Relaxed structures from a DFT study of one HCl molecule in hydrogenated amorphous silicon carbonitride (SiCN:H) with 39% H (modelled as Si36N22C28H54)

They can include metastable forms, forms that only their symmetry keeps from distorting, and reference structures, such as a clean host or a free molecule. Many lattices were held, and may come from another functional. Learned potentials proposed many of the starting structures, and made any amorphous part.

A cell of the film with one added HCl (28 C, 1 Cl, 55 H, 22 N and 36 Si atoms), relaxed in r2SCAN+rVV10:
142
Lattice="11.5422 -0.4428 -0.017 -0.4551 11.1188 -0.7802 -0.0184 -0.7588 11.5805" pbc="T T T"
H 6.417 3.087 -0.206
H 0.397 0.949 -0.068
Si 1.506 5.244 0.019
Si 5.457 7.429 -0.042
H 6.3 1.18 0.058
Si 2.512 2.312 0.073
N 11.331 4.27 0.103
H 2.979 7.944 0.191
Si 4.741 4.512 0.258
H 4.394 0.827 0.353
N 5.696 3.056 0.519
H 6.058 8.645 0.564
H 1.524 6.549 0.739
Si 11.199 2.683 0.814
C 2.818 4.076 0.812
H 9.765 2.301 0.917
H 2.965 0.034 0.963
C 3.511 0.985 0.978
H 10.673 10.46 0.988
Si 7.714 5.479 1.1
C 5.792 5.921 1.06
H 8.422 7.759 1.428
H 1.339 0.001 1.826
Si 6.249 3.124 2.146
H 9.603 6.67 2.085
C 8.523 6.865 2.063
N 7.773 4.012 2.151
H 4.49 9.245 2.166
C 0.444 -0.017 2.441
H 0.072 10.259 2.354
C 0.435 3.156 2.495
Si 2.171 3.843 2.592
H 6.934 9.09 2.56
H 2.888 10.286 2.602
Si 4.032 1.33 2.731
H 9.382 1.031 2.893
N 5.868 1.606 2.904
Si 5.501 5.803 2.954
H -0.167 3.84 3.104
N 5.164 4.115 3.068
H 10.369 4.997 3.147
H 1.213 5.886 3.173
N 6.601 8.495 3.319
Si 0.11 1.559 3.397
N 3.109 2.665 3.44
Si 4.882 8.629 3.446
N 1.987 5.329 3.544
N 4.313 6.988 3.521
N 9.957 1.056 3.738
Si 7.767 7.282 3.729
N 3.559 0.074 3.777
Si 8.122 4.403 3.879
H -0.051 7.573 4.024
H 7.209 10.387 3.991
C 9.898 4.996 4.138
H 10.489 9.662 4.115
C 6.872 5.784 4.284
Si 4.301 3.391 4.435
Si 3.11 6.219 4.512
Si 6.514 1.619 4.572
H 0.837 1.612 4.679
H 10.392 4.209 4.723
N 9.005 7.678 4.841
N 4.249 9.558 4.79
Si 10.387 6.646 4.896
C 7.878 2.913 4.958
C 11.09 9.821 5.01
C 7.572 0.243 5.23
Si 9.05 1.367 5.157
H 9.036 8.576 5.302
H 0.027 9.324 5.31
Si 4.051 0.099 5.413
C 4.074 4.926 5.428
H 0.823 -0.177 5.548
C 4.963 1.887 5.517
N 2.545 7.392 5.724
Si 5.793 5.653 5.864
H 6.355 8.058 5.942
Si 3.937 8.454 6.14
H 11.173 1.632 6.209
H 1.03 4.505 6.197
H 7.222 0.091 6.259
C 5.559 7.464 6.413
H 3.001 0.171 6.458
C 10.213 1.256 6.615
H 7.872 9.724 6.568
C 11.01 6.653 6.667
Si 7.882 3.466 6.774
Si 1.326 6.856 6.928
H 10.725 7.662 7.01
Si 3.286 4.748 7.06
C 1.476 5.03 7.052
Si 10.686 -0.456 7.215
Si 5.179 2.672 7.186
C 8.727 9.873 7.234
N 9.501 3.956 7.264
C 6.295 4.333 7.266
H 7.773 2.14 7.464
H 5.718 7.562 7.49
C 3.725 9.528 7.648
H 4.446 10.353 7.561
N 3.625 3.196 7.702
H 8.954 8.919 7.722
H 2.727 9.956 7.762
Si 9.997 5.528 7.852
H 7.953 6.77 7.892
H 1.411 -0.294 7.968
Si 10.125 2.454 8.023
H 5.703 1.723 8.206
N 4.069 5.814 8.244
C 0.507 -0.029 8.534
N 8.682 6.396 8.496
N 1.815 7.338 8.543
H -0.14 10.261 8.451
N 0.257 2.865 8.622
H 3.966 8.98 8.561
Si 0.8 4.495 8.711
H 8.843 -0.555 8.799
Si 5.521 5.074 8.918
H 1.445 8.186 8.959
H 3.442 0.928 9.333
Si 3.374 3.319 9.406
C 10.903 5.04 9.357
Si 2.93 6.333 9.448
H 6.25 7.34 9.389
Si 0.947 1.503 9.482
H 8.215 2.409 9.7
C 9.31 2.366 9.699
C 2.805 1.659 9.836
C 2.152 4.674 9.89
H -0.233 6.357 9.901
C 6.357 6.39 9.942
N 4.86 3.919 10.102
Si 8.173 6.227 10.148
H 9.607 1.446 10.217
Si 10.009 3.923 10.567
H 3.871 8.233 10.698
H 8.742 7.382 10.901
C 3.691 7.173 10.953
N 8.542 4.768 11.111
Cl 6.982 -0.579 11.177
C 0.632 1.246 11.35

A cell of the film with one added HCl (28 C, 1 Cl, 55 H, 22 N and 36 Si atoms), relaxed in r2SCAN+rVV10:
142
Lattice="11.5422 -0.4428 -0.017 -0.4551 11.1188 -0.7802 -0.0184 -0.7588 11.5805" pbc="T T T"
H 0.411 0.947 -0.047
Si 1.501 5.241 0.012
Si 5.442 7.427 -0.048
Si 2.533 2.311 0.072
N 11.327 4.262 0.109
Si 4.745 4.519 0.247
H 2.961 7.918 0.182
H 4.452 0.851 0.345
H 6.052 8.661 0.523
N 5.63 3.072 0.561
H 1.51 6.552 0.719
Si 11.218 2.673 0.825
C 2.821 4.09 0.8
H 3.01 0.02 0.918
H 9.785 2.28 0.937
C 3.55 0.976 0.953
Si 7.706 5.467 1.104
C 5.792 5.928 1.057
H 10.782 10.417 1.317
H 8.416 7.752 1.428
H 1.383 0.161 1.884
Si 6.247 3.111 2.139
H 9.605 6.666 2.081
C 8.525 6.857 2.059
N 7.773 4.006 2.153
H 4.489 9.225 2.16
C 0.453 3.197 2.502
H 6.926 9.068 2.539
C 0.601 0.072 2.632
Si 2.192 3.857 2.576
H 2.881 10.296 2.583
H 0.426 10.401 2.55
Si 4.059 1.326 2.708
H 9.473 1.191 2.915
N 5.893 1.595 2.904
Si 5.505 5.798 2.955
H -0.145 3.918 3.068
N 5.176 4.112 3.07
H 10.359 5.01 3.153
H 1.226 5.889 3.164
N 6.602 8.486 3.31
N 3.121 2.657 3.415
Si 4.883 8.621 3.445
Si 0.174 1.661 3.503
N 2 5.335 3.536
N 4.321 6.981 3.525
Si 7.767 7.276 3.73
N 3.604 0.068 3.759
N 10.008 1.138 3.783
Si 8.119 4.398 3.883
H 7.246 10.401 3.922
H -0.062 7.579 4.036
C 9.892 4.997 4.146
H 10.442 9.698 4.101
C 6.874 5.781 4.285
Si 4.306 3.381 4.424
Si 3.116 6.213 4.511
Si 6.524 1.611 4.572
H 10.393 4.206 4.72
H 0.849 1.814 4.811
N 4.251 9.547 4.788
Si 10.379 6.645 4.907
N 8.993 7.674 4.856
C 7.874 2.912 4.968
C 11.047 9.842 4.996
C 7.591 0.231 5.208
Si 9.054 1.378 5.177
H 9.065 8.606 5.238
H 0.011 9.349 5.261
Si 4.061 0.091 5.401
C 4.074 4.914 5.422
H 0.761 -0.129 5.542
C 4.968 1.876 5.512
N 2.546 7.379 5.722
Si 5.789 5.645 5.861
H 6.352 8.05 5.944
Si 3.932 8.447 6.14
H 7.243 0.023 6.227
H 11.149 1.619 6.249
H 1.024 4.465 6.177
H 2.996 0.161 6.43
C 5.554 7.456 6.413
C 10.187 1.245 6.65
H 7.888 9.683 6.646
C 11.008 6.646 6.675
Si 7.874 3.46 6.78
Si 1.326 6.834 6.917
Si 3.274 4.731 7.047
C 1.463 5.002 7.029
H 10.735 7.656 7.024
Si 10.68 -0.461 7.239
Si 5.174 2.662 7.178
N 9.491 3.946 7.279
C 6.288 4.328 7.264
C 8.75 9.85 7.298
H 7.758 2.135 7.471
H 5.712 7.55 7.491
H 4.419 10.363 7.546
C 3.713 9.526 7.643
N 3.62 3.184 7.696
H 9.01 8.9 7.778
H 2.706 9.932 7.761
H 1.445 -0.154 7.86
Si 10.004 5.515 7.855
H 7.981 6.8 7.898
Si 10.113 2.444 8.044
H 5.696 1.715 8.202
N 4.053 5.804 8.229
H 0.019 10.219 8.351
C 0.554 -0.013 8.49
N 8.687 6.389 8.506
N 1.824 7.329 8.52
N 0.247 2.85 8.634
H 3.957 8.979 8.556
Si 0.798 4.475 8.699
H 8.877 -0.582 8.871
Si 5.499 5.059 8.901
H 1.228 7.985 9.014
H 3.438 0.917 9.327
Si 3.368 3.31 9.4
C 10.906 5.017 9.354
Si 2.916 6.32 9.436
H 6.248 7.323 9.369
Si 0.951 1.49 9.49
H 8.206 2.403 9.736
C 9.3 2.355 9.72
C 2.81 1.653 9.834
C 2.145 4.661 9.88
H -0.221 6.322 9.904
C 6.331 6.376 9.929
N 4.856 3.911 10.09
Si 8.128 6.159 10.121
H 9.612 1.439 10.236
Si 10.017 3.907 10.57
Cl 11.114 8.34 10.563
H 9.879 7.835 10.667
H 3.831 8.22 10.693
C 3.676 7.158 10.947
H 8.644 7.362 10.902
N 8.545 4.765 11.109
C 0.65 1.24 11.362
H 6.097 1.904 11.351

A cell of the film with one added HCl (28 C, 1 Cl, 55 H, 22 N and 36 Si atoms), relaxed in r2SCAN+rVV10:
142
Lattice="11.5422 -0.4428 -0.017 -0.4551 11.1188 -0.7802 -0.0184 -0.7588 11.5805" pbc="T T T"
Si 1.507 5.224 -0.003
Si 5.463 7.435 -0.047
Si 2.545 2.309 0.076
N 11.333 4.248 0.092
H 2.975 7.951 0.161
Si 4.751 4.522 0.251
H 4.435 0.812 0.379
H 6.056 8.666 0.547
N 5.626 3.068 0.567
H 1.513 6.534 0.667
Si 11.22 2.667 0.808
C 2.821 4.085 0.805
H 9.789 2.265 0.916
H 2.977 0.025 0.973
C 3.534 0.972 0.982
Si 7.719 5.47 1.104
C 5.798 5.934 1.06
H 8.429 7.752 1.437
H 11.101 -0.452 1.6
H 1.305 -0.088 1.901
Si 6.245 3.118 2.144
H 9.612 6.665 2.092
C 8.531 6.859 2.071
N 7.772 4.007 2.156
H 4.541 9.285 2.194
Cl 1.646 8.482 2.268
H -0.28 10.291 2.262
C 0.339 0.03 2.386
C 0.445 3.176 2.492
H 2.689 7.711 2.481
Si 2.183 3.853 2.584
H 6.951 9.085 2.574
H 2.791 10.344 2.644
Si 4.056 1.337 2.731
H 9.376 1.184 2.896
N 5.892 1.606 2.917
Si 5.501 5.81 2.948
H -0.164 3.873 3.079
N 5.172 4.125 3.071
H 10.362 5.012 3.168
H 1.173 5.851 3.25
N 6.623 8.498 3.341
Si 0.098 1.587 3.389
N 3.122 2.674 3.43
N 4.288 7.012 3.496
Si 4.911 8.66 3.471
N 1.998 5.331 3.554
N 9.948 1.119 3.74
Si 7.779 7.276 3.742
N 3.61 0.096 3.795
Si 8.115 4.401 3.883
H 7.23 10.397 3.997
H -0.066 7.552 4.076
H 10.478 9.655 4.112
C 9.887 4.99 4.158
C 6.866 5.79 4.285
Si 4.309 3.396 4.432
Si 3.114 6.217 4.535
Si 6.525 1.623 4.582
H 0.845 1.583 4.659
H 10.379 4.191 4.728
N 4.269 9.568 4.819
Si 10.377 6.632 4.933
N 8.994 7.663 4.88
C 7.877 2.92 4.973
C 11.089 9.811 5.002
C 7.584 0.248 5.243
Si 9.053 1.383 5.17
H 9.059 8.588 5.278
H 0.023 9.31 5.293
Si 4.071 0.116 5.428
C 4.088 4.93 5.43
H 0.823 -0.193 5.527
C 4.976 1.897 5.524
N 2.553 7.392 5.74
Si 5.803 5.653 5.871
H 6.365 8.06 5.954
H 11.182 1.635 6.212
H 1.036 4.505 6.185
Si 3.944 8.457 6.156
H 7.234 0.087 6.271
C 5.566 7.464 6.418
H 3.019 0.179 6.473
C 10.225 1.254 6.618
H 7.888 9.729 6.582
C 11.013 6.648 6.695
Si 7.892 3.47 6.784
Si 1.328 6.852 6.939
C 1.481 5.024 7.045
H 10.727 7.658 7.036
Si 3.293 4.745 7.059
Si 10.702 -0.457 7.214
Si 5.193 2.678 7.186
C 8.745 9.875 7.245
N 9.511 3.953 7.277
C 6.307 4.339 7.272
H 7.779 2.142 7.471
H 5.721 7.554 7.497
H 4.452 10.346 7.583
N 3.636 3.193 7.697
H 8.973 8.918 7.728
C 3.733 9.52 7.672
H 2.736 9.946 7.792
H 1.433 -0.287 7.95
Si 10.007 5.523 7.87
H 7.969 6.769 7.903
Si 10.134 2.447 8.029
H 5.714 1.728 8.207
N 4.077 5.812 8.239
H -0.104 10.249 8.434
C 0.531 -0.033 8.525
N 8.693 6.394 8.511
N 0.267 2.854 8.623
N 1.822 7.33 8.551
H 3.971 8.961 8.579
Si 0.808 4.483 8.704
H 8.872 -0.552 8.814
Si 5.53 5.074 8.918
H 1.409 8.143 8.992
H 3.464 0.92 9.328
Si 3.388 3.312 9.399
C 10.916 5.028 9.367
Si 2.937 6.317 9.446
H 6.268 7.337 9.384
Si 0.969 1.495 9.481
H 8.22 2.401 9.71
C 9.313 2.356 9.702
C 2.829 1.651 9.834
C 2.164 4.655 9.873
H -0.218 6.338 9.918
C 6.366 6.389 9.942
N 4.872 3.916 10.095
H 9.622 1.442 10.224
Si 8.181 6.223 10.159
Si 10.012 3.913 10.569
H 3.868 8.221 10.673
C 3.701 7.163 10.939
H 8.742 7.381 10.914
N 8.552 4.765 11.117
C 0.662 1.237 11.348
H 6.108 1.914 11.359
H 0.425 0.177 11.501
